Relaxed surfaces of Ti2C (Fd-3m)

Miller indices refer to the conventional cell with roughly a = 8.6 Å. A slab's termination, or an adsorbate's site, needn't be the most stable one. Unless it was free, the lattice is the bulk crystal's, which may come from another functional.

A (211) slab (24 C and 48 Ti atoms), relaxed in r2SCAN with the first 30 atoms held:
72
Lattice="6.0957 0 0 0 14.9314 0 0 0 27.0178" pbc="T T F"
C 0 9.954 11.749
C 3.048 9.954 11.749
Ti 0.077 13.719 11.705
Ti 2.971 13.719 11.705
Ti 3.125 6.19 11.794
Ti 6.019 6.19 11.794
Ti 1.524 11.167 12.54
C 1.524 0 12.629
Ti 4.572 3.827 12.629
C 4.572 7.466 12.629
Ti 4.572 11.104 12.629
Ti 1.524 3.764 12.718
C 0 4.977 13.509
C 3.048 4.977 13.509
Ti 3.125 8.741 13.464
Ti 6.019 8.741 13.464
Ti 0.077 1.213 13.553
Ti 2.971 1.213 13.553
Ti 4.572 6.19 14.3
C 1.524 2.489 14.389
Ti 1.524 6.127 14.389
C 4.572 9.954 14.389
Ti 1.524 13.782 14.389
Ti 4.572 13.719 14.478
Ti 0.077 3.764 15.224
Ti 2.971 3.764 15.224
C 0 0 15.269
C 3.048 0 15.269
Ti 3.125 11.167 15.313
Ti 6.019 11.167 15.313
C 4.572 0.184 7.559
Ti 3.175 1.295 8.364
Ti 5.969 1.295 8.364
C 4.572 2.61 9.121
Ti 4.572 13.864 9.079
Ti 1.524 13.77 9.215
C 1.524 10.018 9.274
C 3.057 0.019 10.005
C 6.087 0.019 10.005
Ti 0.091 11.15 10.008
Ti 2.957 11.15 10.008
Ti 3.162 3.726 10.108
Ti 5.981 3.726 10.108
C 4.572 5.063 10.793
Ti 1.524 8.81 10.831
C 1.524 12.448 10.836
Ti 1.524 1.185 10.866
Ti 4.572 1.28 10.884
Ti 4.572 8.744 10.97
Ti 1.524 1.238 16.038
Ti 4.572 1.178 16.114
C 1.524 4.981 16.129
Ti 1.524 8.754 16.215
Ti 4.572 8.803 16.151
C 4.572 12.454 16.162
Ti 0.058 6.189 17.033
Ti 2.99 6.189 17.033
C 0.001 9.958 17.041
C 3.047 9.958 17.041
Ti 3.153 13.744 16.969
Ti 5.991 13.744 16.969
Ti 4.572 11.16 17.796
Ti 1.524 3.83 17.851
Ti 4.572 3.846 17.858
C 1.524 7.463 17.873
Ti 1.524 11.093 17.888
Ti 0.108 8.723 18.714
Ti 2.94 8.723 18.714
C 3.064 4.904 18.802
C 6.08 4.904 18.802
Ti 4.572 6.184 19.383
Ti 1.524 6.141 19.472

A (331) slab (24 C and 48 Ti atoms), relaxed in r2SCAN with the first 29 atoms held:
72
Lattice="6.0957 0 0 3.0479 13.2853 0 0 0 27.987" pbc="T T F"
C 7.62 12.236 11.737
Ti 7.62 10.174 12.144
Ti 2.971 3.443 12.244
Ti 6.173 3.443 12.244
Ti 4.572 10.068 12.169
C 3.048 1.398 12.726
C 6.096 1.398 12.726
C 4.572 8.041 12.726
Ti 2.971 12.639 13.208
Ti 6.173 12.639 13.208
Ti 1.524 5.908 13.308
Ti 4.572 6.014 13.283
C 1.524 3.846 13.715
Ti 4.572 1.677 14.147
Ti 1.524 1.783 14.122
Ti 3.125 8.338 14.222
Ti 6.019 8.338 14.222
C 3.048 6.293 14.704
C 6.096 6.293 14.704
C 7.62 12.936 14.704
Ti 2.971 4.248 15.186
Ti 6.173 4.248 15.186
Ti 4.572 10.803 15.286
Ti 7.62 10.909 15.261
C 4.572 8.74 15.693
Ti 1.524 6.572 16.125
Ti 4.572 6.678 16.1
Ti 6.173 13.232 16.2
Ti 9.066 13.232 16.2
Ti 1.524 4.581 7.507
Ti 4.572 4.67 7.483
Ti 3.106 6.865 8.326
Ti 6.038 6.865 8.326
C 3.059 4.848 8.85
C 6.085 4.848 8.85
Ti 2.954 2.807 9.279
Ti 6.189 2.807 9.279
Ti 7.62 9.524 9.349
Ti 4.572 9.384 9.369
C 4.572 7.345 9.749
Ti 1.524 5.143 10.246
Ti 4.572 5.284 10.231
Ti 2.933 11.865 10.262
Ti 6.21 11.865 10.262
C 1.524 3.097 10.744
C 3.049 9.812 10.726
C 6.095 9.812 10.726
Ti 3.121 7.752 11.227
Ti 6.022 7.752 11.227
Ti 4.572 1.029 11.336
Ti 1.524 1.081 11.328
C 1.524 4.566 16.701
C 3.044 11.169 16.702
C 6.1 11.169 16.702
Ti 4.572 2.443 17.19
Ti 1.524 2.499 17.183
Ti 3.157 9.092 17.212
Ti 5.987 9.092 17.212
C 4.572 0.35 17.684
Ti 4.572 11.442 18.11
Ti 7.62 11.583 18.067
Ti 2.93 4.905 18.206
Ti 6.213 4.905 18.206
C 4.572 9.523 18.506
C 3.051 2.817 18.617
C 6.093 2.817 18.617
Ti 3.153 0.782 19.171
Ti 5.991 0.782 19.171
C 1.524 5.029 19.62
Ti 1.524 3.13 19.945
Ti 4.572 3.113 19.954
C 4.572 1.262 20.499
